Relaxed structures: amorphous Zn56Si30W14 oxide

A learned potential made each cell by melting and quenching, and DFT then relaxed it at 0 K.

A cell of the glass, with its volume free (O61Si12W5Zn22), relaxed in r2SCAN+rVV10:
100
Lattice="10.8559 0 0 0 10.8559 0 0 0 10.8559" pbc="T T T"
O 7.604 2.053 0.036
O 4.955 8.505 0.091
O 8.978 4.187 0.326
O 2.309 7.684 0.32
Zn 6.224 7.179 0.694
Zn 6.103 10.097 0.683
Zn 0.503 7.391 0.793
Zn 1.023 1.421 0.956
O 9.768 8.605 0.965
O 8.25 6.338 1.286
O 3.331 4.72 1.403
O 4.68 2.37 1.513
W 8.48 2.626 1.471
O 10.149 2.121 1.573
O 1.124 10.46 1.579
O 0.247 5.649 1.882
O 5.912 5.805 2.119
O 6.753 8.643 2.127
Si 3.436 3.3 2.168
O 2.14 2.368 2.275
O 5.417 10.701 2.444
Zn 8.63 8.191 2.506
O 7.827 4.032 2.636
Si 7.465 5.617 2.57
O 7.851 1.398 2.735
O 0.82 7.966 2.792
Zn 4.189 5.971 2.869
Zn 5.919 1.555 3.114
W 0.615 9.749 3.134
O 3.974 3.798 3.629
W 0.816 5.743 3.558
O 9.642 9.406 3.634
O 7.959 6.605 3.724
O 4.605 7.888 3.73
W 5.752 9.294 3.695
O 0.058 0.62 3.897
O 2.583 6.25 3.941
Zn 1.161 2.17 4.035
O 0.786 4.054 4.109
Zn 8.966 0.349 4.179
O 2.039 9.642 4.288
O 10.604 6.53 4.706
O 7.184 9.147 4.743
O 5.71 2.319 4.849
Zn 2.93 7.912 4.824
O 4.938 10.412 4.94
Si 4.838 3.663 5.006
O 5.7 5.061 5.032
Zn 8.915 7.234 5.244
O 2.416 1.556 5.385
O 8.047 0.963 5.714
Zn 3.063 10.585 5.669
O 8.125 5.399 6.188
Zn 6.006 0.842 6.286
O 3.841 3.564 6.279
Si 6.496 5.638 6.355
O 3.219 8.695 6.523
Si 3.086 2.183 6.71
O 9.355 3.136 6.679
O 8.992 8.311 6.734
O 6.204 7.184 6.788
Zn 7.221 8.929 6.867
Si 8.513 1.787 7.029
O 4.13 1.038 7.243
Si 9.253 4.676 7.171
O 10.616 5.459 7.255
O 5.894 4.818 7.592
O 1.414 10.242 7.581
O 7.086 2.123 7.804
O 1.987 2.481 7.84
Si 2.236 8.884 7.803
O 6.369 10.315 7.809
Zn 10.34 8.114 7.943
O 9.254 0.876 8.125
O 1.337 7.578 8.135
Zn 5.678 6.53 8.612
Zn 4.65 10.574 8.642
Zn 0.104 0.255 8.702
O 8.526 4.714 8.668
Zn 0.97 5.701 8.706
Zn 6.64 3.646 8.913
O 3.308 9.145 9.084
Zn 7.534 0.541 9.18
Si 1.82 2.693 9.428
O 10.164 9.429 9.392
O 3.973 6.588 9.477
O 1.889 4.302 9.663
O 0.572 1.792 9.923
O 8.218 7.677 9.892
O 5.055 3.437 9.988
O 10.366 6.304 10.029
O 6.705 5.766 10.124
O 5.277 0.666 10.294
W 8.642 5.746 10.313
Si 3.562 7.978 10.277
O 3.003 1.989 10.357
Zn 3.68 4.895 10.362
Si 9.012 9.017 10.443
O 7.86 10.157 10.641
Si 4.602 2.073 10.715

A cell of the glass, with its volume free (O61Si11W6Zn21), relaxed in r2SCAN+rVV10:
99
Lattice="10.7411 0 0 0 10.7411 0 0 0 10.7411" pbc="T T T"
W 4.699 4.379 0.018
O 0.62 4.644 0.024
Zn 3.027 8.376 0.037
O 8.229 6.004 0.143
O 5.206 2.618 0.222
O 5.449 5.988 0.228
O 0.483 10.685 0.265
Zn 9.372 10.696 0.604
O 5.786 0.14 0.802
Zn 0.84 6.569 0.92
Si 5.294 9.354 0.868
O 8.44 1.665 1.023
O 10.053 7.722 1.038
Zn 6.93 6.656 1.34
Zn 2.584 1.638 1.443
Si 0.508 4.02 1.49
O 3.665 4.454 1.492
O 3.772 9.296 1.547
O 6.209 8.374 1.787
Zn 5.601 1.698 1.942
O 1.074 2.612 1.887
O 9.615 3.95 1.891
O 6.674 3.508 2.38
O 1.304 8.345 2.369
O 9.243 9.871 2.377
W 8.48 2.642 2.495
O 1.021 5.254 2.496
W 10.255 8.47 2.79
O 3.927 1.767 2.86
O 6.543 6.037 3.143
Zn 2.966 5.09 3.241
Zn 3.005 8.799 3.162
O 6.991 1.185 3.372
O 9.297 7.023 3.507
O 9.46 1.718 3.609
Zn 5.542 7.616 3.641
Si 6.738 4.553 3.686
O 3.707 6.887 3.914
O 1.757 0.991 3.992
Zn 10.308 5.423 4.044
O 8.239 4.107 4.143
Si 3.053 1.956 4.214
O 5.575 9.549 4.229
O 2.704 3.532 4.509
Zn 0.301 2.075 4.619
O 10.62 8.954 4.584
W 6.773 10.735 4.719
O 5.629 4.23 4.828
O 1.157 6.489 4.829
O 2.822 9.064 5.015
O 10.74 3.881 5.192
O 8.218 9.891 5.165
Zn 1.256 10.188 5.254
Zn 9.052 7.899 5.395
O 3.769 1.284 5.517
O 6.967 7.555 5.638
W 2.533 7.222 5.655
Zn 9.042 3.788 6.11
Zn 1.656 4.467 6.057
O 0.238 0.795 6.163
O 6.21 0.956 6.186
O 9.419 6.219 6.318
O 3.197 5.718 6.388
Si 5.817 4.207 6.46
Si 4.74 1.504 6.768
O 7.277 3.649 6.793
O 5.667 5.716 7.037
O 1.712 8.013 7.037
O 4.808 3.092 7.099
O 4.556 8.156 7.148
W 6.239 7.503 7.255
Si 10.31 1.058 7.607
O 9.427 2.406 7.588
O 0.731 5.204 7.723
Si 10.021 5.957 7.8
O 7.011 9.183 7.803
O 9.305 10.553 7.997
O 4.357 0.64 8.059
Zn 3.963 9.522 8.396
Zn 7.669 2.674 8.487
O 8.974 4.969 8.602
O 0.81 1.136 8.668
O 10.065 7.344 8.676
Si 7.866 10.267 8.722
O 7.141 6.819 8.766
Zn 1.027 8.142 8.808
O 7.034 0.903 8.954
Zn 1.795 5.142 9.322
O 2.173 9.636 9.26
O 3.568 4.451 9.4
O 6.668 4.152 9.539
Si 7.671 5.416 9.485
Si 1.543 0.324 9.876
Zn 5.132 1.011 9.86
O 4.903 8.889 10.067
O 1.967 6.986 10.154
Zn 8.926 7.783 10.227
O 8.232 9.573 10.155
O 2.885 1.061 10.438

A cell of the glass, with its volume free (O61Si12W5Zn22), relaxed in r2SCAN+rVV10:
100
Lattice="10.8369 0 0 0 10.8369 0 0 0 10.8369" pbc="T T T"
Si 5.208 0.23 0.096
Zn 3.701 3.433 0.085
O 0.449 8.644 0.238
O 5.809 9.608 0.375
Si 2.374 0.663 0.54
Zn 7.865 2.193 0.543
Zn 9.168 5.071 0.481
Zn 2.194 7.842 0.563
O 6.106 1.428 0.723
O 2.171 5.835 0.836
Zn 9.515 8.228 0.839
Si 6.006 4.58 0.87
O 5.566 6.109 0.91
O 3.875 0.395 1.096
Zn 0.334 2.569 1.151
O 7.51 4.108 1.233
O 9.398 1.761 1.579
O 3.75 8.101 1.6
Zn 7.291 9.684 1.615
O 1.269 0.787 1.684
O 4.753 3.81 1.685
Zn 3.826 6.121 1.995
O 9.587 5.928 2.225
O 8.314 8.241 2.319
Zn 5.165 2.021 2.374
O 1.413 3.474 2.521
O 7.43 0.367 2.877
Si 8.909 1.067 2.996
Zn 1.111 10.656 3.338
Zn 3.705 8.596 3.473
O 9.998 10.815 3.494
W 8.683 6.707 3.556
O 6.769 6.753 3.708
O 1.86 9.019 3.766
O 1.173 5.999 3.851
O 4.136 6.522 3.855
O 4.767 1.417 4.029
O 8.724 2.312 4.054
W 1.357 4.28 4.092
Zn 6.143 0.163 4.514
O 9.797 7.794 4.547
O 8.641 5.294 4.642
Si 5.518 6.27 4.651
O 2.905 3.976 4.892
Zn 0.969 7.781 4.859
O 4.858 9.441 4.866
Zn 9.483 9.69 5.031
O 1.748 1.146 5.052
O 0.004 3.54 5.086
Zn 3.587 2.093 5.293
O 5.701 4.769 5.266
Si 9.513 2.618 5.428
O 7.734 10.039 5.6
O 9.963 1.181 6.035
O 5.52 7.175 6.011
Zn 7.464 4.686 6.153
O 0.303 9.798 6.168
Si 4.948 8.65 6.293
O 6.226 1.017 6.523
O 1.424 6.951 6.515
W 0.968 0.566 6.583
O 8.719 3.289 6.649
Zn 4.489 4.467 6.826
Si 7.045 10.541 6.965
O 3.528 8.551 7.084
O 3.6 2.7 7.178
O 7.982 6.268 7.217
O 5.93 9.411 7.381
O 2.419 0.227 7.571
O 6.171 3.639 7.718
O 3.554 5.856 7.744
Zn 5.137 1.766 7.883
O 0.488 1.962 7.907
W 2.342 7.131 8.026
Zn 9.371 2.146 8.141
O 8.038 0.099 8.23
O 8.815 8.553 8.481
O 1.21 8.717 8.464
Zn 2.169 2.654 8.564
Zn 3.562 9.821 8.687
W 7.979 6.901 8.871
Si 6.945 3.742 9.111
O 1.151 6.234 9.233
O 6.353 7.346 9.319
Si 8.857 9.973 9.274
O 10.402 10.541 9.277
O 4.773 0.471 9.377
O 7.941 2.475 9.446
O 7.914 4.989 9.415
O 2.586 4.246 9.623
O 3.377 7.98 9.623
Si 0.761 9.527 9.743
O 5.7 3.873 10.208
O 2.075 10.38 10.236
Si 1.446 5.115 10.397
O 9.082 6.816 10.413
O 2.361 2.058 10.581
O 0.111 4.217 10.825
Zn 5.017 7.813 10.802
O 8.473 9.878 10.814

A cell of the glass, with its volume free (O62Si11W6Zn22), relaxed in r2SCAN+rVV10:
101
Lattice="10.9683 0 0 0 10.9683 0 0 0 10.9683" pbc="T T T"
Zn 7.057 8.188 0.042
O 2.038 4.754 0.225
O 8.681 9.138 0.22
O 3.615 10.842 0.483
O 9.386 0.738 0.578
Zn 7.442 5.022 0.72
W 0.979 8.449 0.741
O 4.13 6.64 0.803
O 6.231 0.884 0.905
Zn 2.793 1.979 0.86
O 10.966 7.034 1.117
O 5.511 8.882 1.247
O 10.807 3.157 1.27
O 6.744 6.716 1.251
Si 9.163 10.248 1.304
Zn 8.776 2.313 1.433
O 5.511 4.249 1.408
Si 5.294 7.335 1.739
Zn 10.135 5.218 1.757
O 10.613 9.717 1.853
O 8.375 4.028 2.109
O 1.954 8.767 2.165
Zn 6.225 10.367 2.194
O 3.59 2.683 2.476
O 8.145 10.449 2.535
Si 0.162 2.895 2.855
Zn 4.322 4.586 2.851
O 1.337 1.758 2.998
O 4.98 7.061 3.272
O 0.274 4.415 3.437
O 2.67 5.475 3.367
O 9.874 2.036 3.46
Zn 0.093 9.018 3.539
Si 2.837 1.848 3.633
Zn 7.332 4.269 3.699
O 0.069 6.997 3.72
O 3.525 0.384 3.802
O 5.994 10.243 4.117
O 8.474 5.782 4.299
O 5.492 4.462 4.434
O 7.63 2.508 4.513
W 1.415 5.995 4.483
O 9.198 8.676 4.452
Zn 7.972 10.227 4.502
Si 4.675 10.818 4.839
Si 9.139 2.035 4.948
Zn 4.531 7.585 5.001
O 2.714 2.569 5.05
O 0.848 9.743 5.113
W 9.294 7.031 5.239
O 2.402 7.371 5.206
O 3.927 9.476 5.546
O 8.951 0.518 5.559
O 5 1.069 5.837
O 1.562 4.753 5.873
Zn 6.505 2.337 6.007
O 9.877 2.997 5.972
Si 5.314 4.867 6.009
O 10.835 6.492 6.114
Si 2.557 3.54 6.323
O 5.385 6.46 6.339
W 2.123 9.444 6.292
O 3.978 4.198 6.633
O 8.22 7.335 6.581
O 6.527 4.176 6.816
O 6.214 9.646 7.139
O 2.216 0 7.153
Zn 5.621 0.447 7.576
Zn 8.888 0.554 7.593
O 1.866 2.849 7.585
Zn 10.807 2.918 7.599
O 1.585 8.377 7.577
O 7.21 1.636 7.746
Zn 6.944 6.368 7.711
Zn 0.838 6.572 7.86
O 8.53 9.758 8.413
O 10.354 1.305 8.538
Zn 7.411 3.412 8.48
O 8.292 5.16 8.494
Si 6.965 9.292 8.496
Zn 2.426 1.337 8.636
O 2.461 5.907 8.678
O 4.274 0.751 8.876
O 10.759 4.374 9.018
O 10.258 6.952 9.013
O 6.846 7.773 9.086
Si 9.598 5.498 9.392
Zn 9.755 8.751 9.509
O 6.171 10.136 9.75
O 4.563 4.822 9.929
Zn 10.875 0.612 10.216
O 6.857 3.525 10.332
O 0.376 9.645 10.345
O 1.581 1.742 10.387
W 3.074 5.909 10.359
Zn 0.643 3.465 10.468
W 5.025 0.43 10.595
O 2.176 7.618 10.567
O 4.463 2.355 10.724
Si 5.351 3.712 10.877
O 9.233 5.4 10.956

A cell of the glass, with its volume free (O60Si12W5Zn21), relaxed in r2SCAN+rVV10:
98
Lattice="10.9559 0 0 0 10.9559 0 0 0 10.9559" pbc="T T T"
W 1.445 1.103 0.075
O 3.203 0.768 0.171
Zn 2.91 4.227 0.395
O 9.452 9.626 0.353
O 1.378 2.995 0.547
W 7.297 6.862 0.45
O 10.611 5.886 0.658
O 5.592 7.078 0.723
O 1.885 7.35 0.749
O 7.081 4.864 0.905
Zn 10.657 3.908 1.016
O 6.9 9.932 1.12
O 0.783 0.346 1.481
Zn 5.429 4.068 1.609
Si 0.632 6.739 1.622
Zn 3.809 7.168 1.587
O 3.801 9.174 1.579
O 8.105 1.185 1.673
O 3.842 5.259 1.811
O 8.177 7.444 1.823
Zn 9.614 9.012 2.174
O 1.34 5.688 2.65
O 0.048 7.864 2.642
W 7.229 10.945 2.696
O 10.401 3.878 2.982
Si 4.163 9.405 3.13
O 4.759 3.147 3.208
O 5.653 10.015 3.328
O 8.534 10.008 3.417
Zn 3.607 4.72 3.642
O 4.037 7.85 3.735
O 6.643 1.408 3.787
Si 0.564 4.781 3.753
O 3.155 10.257 4.077
O 1.838 3.824 4.191
Si 5.443 2.297 4.398
Zn 9.431 3.059 4.41
O 6.6 5.799 4.375
Zn 0.32 7.629 4.653
O 10.954 5.692 4.94
O 1.813 1.338 4.969
O 9.02 1.329 4.975
O 4.435 1.32 5.199
Si 3.418 7.377 5.236
Si 3.092 0.39 5.259
O 3.635 5.744 5.269
Si 1.591 2.846 5.512
O 6.013 3.346 5.494
Si 6.962 4.735 5.549
O 1.961 7.912 5.489
O 8.507 4.277 5.588
O 9.905 8.597 5.613
Zn 6.196 7.147 5.723
O 0.05 3.058 5.898
O 4.495 7.957 6.324
O 2.714 3.272 6.616
Zn 10.151 4.798 6.622
W 9.127 0.994 6.73
Zn 4.493 4.747 6.746
O 7.28 8.308 6.774
O 2.989 10.901 6.834
O 6.347 5.433 6.894
O 7.647 0.061 7.08
O 10.682 0.169 7.07
W 9.022 8.178 7.102
O 9.446 6.489 7.518
Zn 3.481 1.701 7.793
O 9.046 2.407 7.803
Zn 1.376 0.092 8.023
Zn 4.282 8.694 8.037
O 0.117 4.5 8.395
Zn 6.315 0.224 8.546
Zn 2.109 4.088 8.505
O 9.487 9.185 8.486
O 5.19 1.837 8.601
O 4.232 4.232 8.557
Zn 10.748 2.668 8.831
O 1.83 2.015 8.86
O 5.028 9.948 9.168
Si 5.205 3.25 9.418
O 6.807 3.607 9.519
Zn 10.33 5.969 9.453
O 0.579 7.512 9.451
O 3.259 8.002 9.584
O 1.483 10.369 9.823
O 7.767 0.132 9.884
O 2.258 5.471 9.948
Zn 10.838 9.332 9.903
O 8.327 5.795 10.03
Si 2.036 7.078 10.037
O 10.64 1.253 10.111
O 7.515 8.271 10.185
Si 7.857 4.288 10.505
Zn 3.786 9.877 10.643
O 9.123 3.37 10.846
Si 7.9 9.762 10.771
Zn 8.923 1.369 10.885
O 4.632 3.292 10.939

A cell of the glass, with its volume free (O61Si12W5Zn22), relaxed in r2SCAN+rVV10:
100
Lattice="10.9101 0 0 0 10.9101 0 0 0 10.9101" pbc="T T T"
O 2.671 3.886 0.042
Zn 2.855 0.389 0.129
Si 4.151 3.188 0.19
O 5.697 8.381 0.317
O 9.38 8.005 0.476
Si 9.882 4.076 0.562
O 10.828 2.74 0.688
Zn 1.724 5.297 1.028
Si 4.508 9.271 1.022
Zn 6.866 0.507 1.142
Zn 6.25 6.594 1.376
O 5.046 10.724 1.368
O 0.247 9.919 1.674
O 4.477 2.977 1.773
W 9.617 9.076 1.868
O 8.282 10.236 1.851
O 2.523 0.84 1.985
O 9.414 4.687 1.987
Zn 1.196 2.25 2.135
O 4.575 5.899 2.053
O 2.067 6.913 2.088
O 4.165 8.481 2.398
O 1.652 4.076 2.684
O 7.578 6.599 2.675
Si 3.566 7.006 2.697
Zn 4.424 1.175 2.772
O 6.527 1.444 2.811
O 7.079 3.991 2.939
Si 8.262 5.163 3.008
Zn 5.048 4.237 3.073
Zn 1.536 10.595 3.171
O 9.845 8.156 3.442
O 8.967 2.299 3.531
O 0.41 1.223 3.692
Si 7.362 2.498 3.658
Zn 0.964 7.71 3.685
Si 1.29 4.494 4.186
O 0.66 5.971 4.337
O 3.538 6.78 4.318
O 1.753 9.238 4.432
O 5.083 10.564 4.394
O 3.646 1.983 4.492
Si 10.257 2.094 4.5
O 8.748 5.334 4.513
Zn 8.342 7.348 4.603
O 0.131 3.528 4.826
O 7.242 8.931 4.757
O 5.17 4.78 4.978
O 6.913 2.58 5.207
O 2.578 4.466 5.206
Si 3.795 5.537 5.349
W 5.965 9.751 5.635
Zn 10.295 5.713 5.71
O 9.736 1.65 5.967
W 3.374 1.832 6.242
Zn 2.165 9.599 6.229
O 8.836 7.028 6.493
O 5.072 8.389 6.489
O 3.63 0.094 6.633
Zn 7.929 1.639 6.591
Zn 6.237 3.916 6.559
O 1.712 2.195 6.719
O 6.787 10.854 6.85
O 3.846 6.108 6.86
O 0.696 10.536 7.141
O 4.575 2.789 7.212
Zn 10.771 2.856 7.238
O 9.609 4.557 7.233
O 0.71 6.385 7.266
Si 4.083 7.56 7.515
Si 8.614 5.832 7.56
O 2.771 8.458 7.708
O 7.085 5.355 7.787
O 7.155 2.616 8.073
O 0.919 3.977 8.647
O 10.116 1.611 8.707
O 9.216 10.147 8.807
Zn 7.293 10.448 8.816
W 0.083 10.808 8.759
W 0.454 5.714 8.873
O 9.475 6.406 8.925
O 4.782 7.373 8.958
O 7.175 8.53 8.986
Zn 5.553 2.098 9.086
Zn 8.447 2.087 9.533
Zn 9.19 8.288 9.471
Zn 2.206 8.441 9.621
O 0.441 9.2 9.592
Zn 7.012 4.585 9.655
O 1.786 6.542 9.732
O 1.405 0.798 9.76
Si 6.135 7.636 9.806
Zn 1.306 2.72 10.114
O 7.015 0.877 10.155
O 5.364 3.84 10.248
O 4.012 1.749 10.279
O 8.613 3.761 10.505
O 6.807 6.332 10.459
O 10.887 5.219 10.865
O 3.271 9.379 10.891
